Relaxed structures: Fm-3m Al(111) on P4/mbm KAlF4(102)

8 cells of Al(111) on 1 of KAlF4(102), with [1-21] along [010]; the film is strained by +4.0% and +2.2% in the plane and −2.3% along its normal. The learned potential PET-MAD placed the film on the substrate, for up to three pairs of terminations. DFT then relaxed up to 6 Å on each side of the interface, with the rest of the substrate held and the rest of the film rigid, and the same atoms of each slab alone.

The interface (62 Al, 56 F and 14 K atoms), relaxed in r2SCAN+rVV10:
132
Lattice="4.9816 0 0 0 11.6948 0 0 0 48" pbc="T T F"
F 2.584 7.633 7.348
K 2.305 10.296 7.853
F 4.749 10.098 8.523
Al 2.58 7.006 8.916
F 3.921 5.923 8.952
F 1.109 8.141 9.316
F 2.591 0.802 9.708
F 1.634 5.787 9.677
F 3.484 8.248 9.892
K 2.535 3.392 10.081
Al 0.007 9.356 10.092
F 1.479 10.382 10.425
F 3.963 10.647 10.87
F 0.001 3.138 11.113
Al 2.493 11.66 11.246
K 4.926 5.773 11.488
F 0.989 0.874 11.742
F 0.202 8.6 11.655
F 3.482 1.282 12.059
F 2.484 5.254 12.427
Al 0.011 2.142 12.582
K 2.527 8.019 12.752
F 2.405 10.798 12.799
F 1.547 2.976 13.107
F 4.019 3.463 13.405
F 0 7.34 13.725
Al 2.491 4.292 13.927
K 0 10.139 13.927
F 0 1.244 14.129
F 0.945 5.097 14.422
F 3.436 5.609 14.737
F 2.491 9.462 15.029
K 2.491 0.566 15.232
Al 0 6.414 15.232
F 2.491 3.366 15.434
F 1.546 7.219 15.726
F 4.037 7.731 16.041
F 0 11.584 16.334
K 0 2.688 16.536
Al 2.491 8.536 16.536
F 0 5.488 16.738
F 0.945 9.341 17.031
F 3.436 9.853 17.345
F 2.491 2.011 17.638
K 2.491 4.81 17.84
Al 0 10.658 17.84
F 2.491 7.61 18.042
F 1.546 11.463 18.335
F 4.037 0.28 18.65
F 0 4.133 18.942
Al 2.491 1.085 19.145
K 0 6.932 19.145
F 0 9.732 19.347
F 0.945 1.89 19.639
F 3.436 2.402 19.954
F 2.491 6.255 20.247
Al 0 3.207 20.449
K 2.491 9.054 20.449
F 2.494 0.162 20.634
F 1.527 4.031 21.014
F 4.037 4.524 21.263
F 0.193 8.359 21.471
K 4.902 11.19 21.623
Al 2.514 5.371 21.8
F 4.975 2.228 21.943
F 1.008 6.183 22.407
F 3.478 6.755 22.455
F 2.156 10.714 22.829
K 2.499 1.768 22.96
Al 0.005 7.589 23.041
F 2.58 4.417 23.305
F 3.973 9.068 23.506
F 1.447 8.494 23.725
Al 2.539 9.861 24.307
K 0.069 4.296 24.637
F 4.791 6.782 24.564
F 3.619 11.322 24.703
F 4.972 1.664 24.811
F 1.053 10.746 25.118
Al 4.966 0.271 25.825
F 2.826 9.056 25.787
K 0.311 8.369 26.41
F 1.176 0.922 26.932
F 3.999 11.319 27.106
Al 1.317 1.085 29.047
Al 3.802 11.295 29.133
Al 3.796 2.528 29.273
Al 1.314 3.995 29.259
Al 3.812 5.474 29.263
Al 1.322 6.905 29.37
Al 3.78 8.39 29.413
Al 1.327 9.874 29.388
Al 2.953 1.069 31.537
Al 0.493 2.52 31.546
Al 2.98 3.981 31.563
Al 0.482 5.433 31.583
Al 2.983 6.902 31.612
Al 0.493 8.395 31.625
Al 2.982 9.891 31.607
Al 0.461 11.357 31.553
Al 4.654 1.078 33.839
Al 2.163 2.54 33.839
Al 4.654 4.002 33.839
Al 2.163 5.464 33.839
Al 4.654 6.925 33.839
Al 2.163 8.387 33.839
Al 4.654 9.849 33.839
Al 2.163 11.311 33.839
Al 1.333 1.078 36.083
Al 3.824 2.54 36.083
Al 1.333 4.002 36.083
Al 3.824 5.464 36.083
Al 1.333 6.925 36.083
Al 3.824 8.387 36.083
Al 1.333 9.849 36.083
Al 3.824 11.311 36.083
Al 3.008 1.074 38.322
Al 0.517 2.536 38.322
Al 3.008 3.998 38.322
Al 0.517 5.46 38.322
Al 3.008 6.922 38.322
Al 0.517 8.384 38.322
Al 3.008 9.845 38.322
Al 0.517 11.307 38.322
Al 4.674 1.069 40.597
Al 2.183 2.531 40.597
Al 4.674 3.993 40.597
Al 2.183 5.455 40.597
Al 4.674 6.917 40.597
Al 2.183 8.378 40.597
Al 4.674 9.84 40.597
Al 2.183 11.302 40.597

The slab of P4/mbm KAlF4(102) alone (14 Al, 56 F and 14 K atoms), relaxed in r2SCAN+rVV10:
84
Lattice="4.9816 0 0 0 11.6948 0 0 0 33.6" pbc="T T F"
F 2.584 7.633 6.996
K 2.305 10.296 7.501
F 4.749 10.098 8.171
F 3.921 5.923 8.6
Al 2.58 7.006 8.565
F 1.109 8.141 8.964
F 1.634 5.787 9.326
F 2.591 0.802 9.356
F 3.484 8.248 9.54
K 2.535 3.392 9.729
Al 0.007 9.356 9.74
F 1.479 10.382 10.073
F 3.963 10.647 10.518
F 0.001 3.138 10.761
Al 2.493 11.66 10.894
K 4.926 5.773 11.136
F 0.202 8.6 11.303
F 0.989 0.874 11.39
F 3.482 1.282 11.707
F 2.484 5.254 12.075
Al 0.011 2.142 12.23
K 2.527 8.019 12.4
F 2.405 10.798 12.447
F 1.547 2.976 12.755
F 4.019 3.463 13.053
F 0 7.34 13.373
Al 2.491 4.292 13.575
K 0 10.139 13.575
F 0 1.244 13.778
F 0.945 5.097 14.07
F 3.436 5.609 14.385
F 2.491 9.462 14.678
K 2.491 0.566 14.88
Al 0 6.414 14.88
F 2.491 3.366 15.082
F 1.546 7.219 15.374
F 4.037 7.731 15.689
F 0 11.584 15.982
K 0 2.688 16.184
Al 2.491 8.536 16.184
F 0 5.488 16.386
F 0.945 9.341 16.679
F 3.436 9.853 16.994
F 2.491 2.011 17.286
K 2.491 4.81 17.488
Al 0 10.658 17.488
F 2.491 7.61 17.691
F 1.546 11.463 17.983
F 4.037 0.28 18.298
F 0 4.133 18.59
Al 2.491 1.085 18.793
K 0 6.932 18.793
F 0 9.732 18.995
F 0.945 1.89 19.287
F 3.436 2.402 19.602
F 2.491 6.255 19.895
Al 0 3.207 20.097
K 2.491 9.054 20.097
F 2.488 0.167 20.27
F 1.523 4.038 20.628
F 4.035 4.521 20.915
F 4.956 8.412 21.244
K 0.019 11.152 21.271
Al 2.5 5.365 21.444
F 0.003 2.238 21.603
F 0.985 6.208 21.992
F 3.47 6.662 22.24
F 2.576 10.514 22.281
K 2.488 1.736 22.53
Al 4.968 7.538 22.792
F 2.518 4.378 22.91
F 1.457 8.495 23.26
F 3.959 8.855 23.573
K 0.078 4.123 23.933
Al 2.467 9.864 23.899
F 0.946 10.937 24.101
F 0.012 6.698 24.325
F 3.56 11.194 24.477
F 4.017 1.869 24.553
F 1.387 1.562 24.892
Al 0.017 0.539 25.038
F 2.328 9.241 25.524
K 4.848 8.915 26.117
F 0.012 11.573 26.585

The strained slab of Fm-3m Al(111) alone (48 Al atoms), relaxed in r2SCAN+rVV10:
48
Lattice="4.9816 0 0 0 11.6948 0 0 0 25.6" pbc="T T F"
Al 1.236 1.094 7.133
Al 3.727 2.556 7.132
Al 1.236 4.019 7.132
Al 3.727 5.48 7.132
Al 1.236 6.942 7.132
Al 3.727 8.403 7.132
Al 1.236 9.865 7.133
Al 3.727 11.327 7.133
Al 2.908 1.094 9.426
Al 0.417 2.556 9.426
Al 2.908 4.018 9.425
Al 0.417 5.48 9.425
Al 2.908 6.942 9.425
Al 0.417 8.403 9.425
Al 2.908 9.865 9.425
Al 0.417 11.327 9.426
Al 4.585 1.093 11.679
Al 2.095 2.555 11.679
Al 4.585 4.017 11.679
Al 2.095 5.479 11.679
Al 4.585 6.941 11.679
Al 2.095 8.402 11.679
Al 4.585 9.864 11.679
Al 2.095 11.326 11.679
Al 1.264 1.093 13.924
Al 3.755 2.555 13.924
Al 1.264 4.017 13.924
Al 3.755 5.479 13.924
Al 1.264 6.941 13.924
Al 3.755 8.402 13.924
Al 1.264 9.864 13.924
Al 3.755 11.326 13.924
Al 2.939 1.089 16.163
Al 0.448 2.551 16.163
Al 2.939 4.013 16.163
Al 0.448 5.475 16.163
Al 2.939 6.937 16.163
Al 0.448 8.399 16.163
Al 2.939 9.861 16.163
Al 0.448 11.322 16.163
Al 4.606 1.084 18.438
Al 2.115 2.546 18.438
Al 4.606 4.008 18.438
Al 2.115 5.47 18.438
Al 4.606 6.932 18.438
Al 2.115 8.393 18.438
Al 4.606 9.855 18.438
Al 2.115 11.317 18.438

The interface (62 Al, 56 F and 14 K atoms), relaxed in r2SCAN+rVV10:
132
Lattice="4.9816 0 0 0 11.6948 0 0 0 48" pbc="T T F"
F 2.506 7.703 7.392
K 2.587 10.364 7.89
F 0.122 9.859 8.397
F 1.316 5.594 8.639
Al 2.333 6.966 8.895
F 3.429 8.426 9.636
F 2.361 0.859 9.653
F 3.42 5.987 9.791
F 1.043 7.824 9.798
K 2.47 3.457 9.946
Al 4.943 9.347 10.06
F 1.48 10.289 10.468
F 3.952 10.823 10.477
F 0.035 3.102 11.057
Al 2.482 11.667 11.165
K 0.063 5.689 11.594
F 4.84 8.802 11.712
F 0.979 0.785 11.805
F 3.477 1.306 11.952
F 2.503 5.256 12.397
Al 0.008 2.124 12.538
K 2.466 8.057 12.61
F 2.602 10.762 12.686
F 1.539 2.98 13.069
F 4.016 3.459 13.354
F 0 7.34 13.692
Al 2.491 4.292 13.894
K 0 10.139 13.894
F 0 1.244 14.096
F 0.945 5.097 14.389
F 3.436 5.609 14.704
F 2.491 9.462 14.996
K 2.491 0.566 15.199
Al 0 6.414 15.199
F 2.491 3.366 15.401
F 1.546 7.219 15.693
F 4.037 7.731 16.008
F 0 11.584 16.301
K 0 2.688 16.503
Al 2.491 8.536 16.503
F 0 5.488 16.705
F 0.945 9.341 16.998
F 3.436 9.853 17.312
F 2.491 2.011 17.605
K 2.491 4.81 17.807
Al 0 10.658 17.807
F 2.491 7.61 18.009
F 1.546 11.463 18.302
F 4.037 0.28 18.617
F 0 4.133 18.909
Al 2.491 1.085 19.111
K 0 6.932 19.111
F 0 9.732 19.314
F 0.945 1.89 19.606
F 3.436 2.402 19.921
F 2.491 6.255 20.214
Al 0 3.207 20.416
K 2.491 9.054 20.416
F 2.497 0.154 20.606
F 1.539 4.012 20.947
F 4.038 4.521 21.226
F 0.146 8.379 21.549
K 4.947 11.136 21.711
Al 2.505 5.347 21.758
F 4.974 2.244 21.908
F 0.977 6.136 22.301
F 3.449 6.717 22.452
K 2.519 1.756 22.728
F 2.279 10.472 22.752
Al 4.979 7.471 23.062
F 2.551 4.367 23.248
F 4.012 8.903 23.72
F 1.476 8.299 23.767
F 0.671 1.159 24.334
Al 2.486 9.71 24.319
F 4.83 6.539 24.533
K 4.978 3.949 24.587
F 3.482 11.255 24.748
F 0.972 10.546 24.99
Al 4.88 0.227 25.583
F 2.745 9.025 25.882
F 4.196 1.655 26.224
K 0.225 8.258 26.348
F 4.852 11.024 27.117
Al 4.743 10.889 29.101
Al 2.26 0.611 29.408
Al 4.722 2.086 29.384
Al 2.226 3.531 29.376
Al 4.713 4.997 29.367
Al 2.219 6.457 29.39
Al 2.251 9.402 29.418
Al 4.71 7.944 29.537
Al 0.553 0.578 31.657
Al 3.043 2.057 31.685
Al 0.554 3.511 31.679
Al 3.044 4.974 31.674
Al 0.556 6.422 31.701
Al 3.022 7.908 31.709
Al 0.56 9.414 31.695
Al 3.079 10.835 31.669
Al 3.856 0.594 33.943
Al 1.365 2.056 33.943
Al 3.856 3.518 33.943
Al 1.365 4.98 33.943
Al 3.856 6.442 33.943
Al 1.365 7.904 33.943
Al 3.856 9.365 33.943
Al 1.365 10.827 33.943
Al 2.195 0.594 36.188
Al 4.686 2.056 36.188
Al 2.195 3.518 36.188
Al 4.686 4.98 36.188
Al 2.195 6.442 36.188
Al 4.686 7.904 36.188
Al 2.195 9.365 36.188
Al 4.686 10.827 36.188
Al 0.52 0.591 38.427
Al 3.011 2.053 38.427
Al 0.52 3.514 38.427
Al 3.011 4.976 38.427
Al 0.52 6.438 38.427
Al 3.011 7.9 38.427
Al 0.52 9.362 38.427
Al 3.011 10.824 38.427
Al 3.836 0.586 40.702
Al 1.345 2.047 40.702
Al 3.836 3.509 40.702
Al 1.345 4.971 40.702
Al 3.836 6.433 40.702
Al 1.345 7.895 40.702
Al 3.836 9.357 40.702
Al 1.345 10.818 40.702

The slab of P4/mbm KAlF4(102) alone (14 Al, 56 F and 14 K atoms), relaxed in r2SCAN+rVV10:
84
Lattice="4.9816 0 0 0 11.6948 0 0 0 33.6" pbc="T T F"
F 2.506 7.703 7.039
K 2.587 10.364 7.537
F 0.122 9.859 8.044
F 1.316 5.594 8.286
Al 2.333 6.966 8.542
F 2.361 0.859 9.3
F 3.429 8.426 9.283
F 3.42 5.987 9.438
F 1.043 7.824 9.445
K 2.47 3.457 9.593
Al 4.943 9.347 9.707
F 1.48 10.289 10.115
F 3.952 10.823 10.124
F 0.035 3.102 10.704
Al 2.482 11.667 10.812
K 0.063 5.689 11.241
F 4.84 8.802 11.359
F 0.979 0.785 11.452
F 3.477 1.306 11.599
F 2.503 5.256 12.044
Al 0.008 2.124 12.185
K 2.466 8.057 12.257
F 2.602 10.762 12.333
F 1.539 2.98 12.716
F 4.016 3.459 13.001
F 0 7.34 13.339
Al 2.491 4.292 13.541
K 0 10.139 13.541
F 0 1.244 13.743
F 0.945 5.097 14.036
F 3.436 5.609 14.351
F 2.491 9.462 14.643
K 2.491 0.566 14.845
Al 0 6.414 14.845
F 2.491 3.366 15.048
F 1.546 7.219 15.34
F 4.037 7.731 15.655
F 0 11.584 15.948
K 0 2.688 16.15
Al 2.491 8.536 16.15
F 0 5.488 16.352
F 0.945 9.341 16.645
F 3.436 9.853 16.959
F 2.491 2.011 17.252
K 2.491 4.81 17.454
Al 0 10.658 17.454
F 2.491 7.61 17.656
F 1.546 11.463 17.949
F 4.037 0.28 18.264
F 0 4.133 18.556
Al 2.491 1.085 18.758
K 0 6.932 18.758
F 0 9.732 18.96
F 0.945 1.89 19.253
F 3.436 2.402 19.568
F 2.491 6.255 19.861
Al 0 3.207 20.063
K 2.491 9.054 20.063
F 2.498 0.17 20.244
F 1.523 4.041 20.602
F 4.028 4.517 20.884
F 0.111 8.419 21.255
K 4.954 11.129 21.32
Al 2.498 5.376 21.418
F 0.012 2.242 21.559
F 0.985 6.189 22.006
F 3.471 6.712 22.148
F 2.347 10.407 22.226
K 2.56 1.797 22.38
Al 4.973 7.532 22.786
F 2.534 4.395 22.892
F 1.463 8.383 23.458
F 3.972 8.921 23.462
Al 2.451 9.859 23.879
K 0 4.053 23.986
F 3.541 11.381 24.122
F 0.955 1.533 24.207
F 4.851 6.66 24.298
F 0.937 10.785 24.291
Al 4.817 0.538 25.041
F 3.791 1.904 25.276
F 2.617 9.367 25.541
K 0.101 8.84 26.052
F 0.001 11.498 26.542
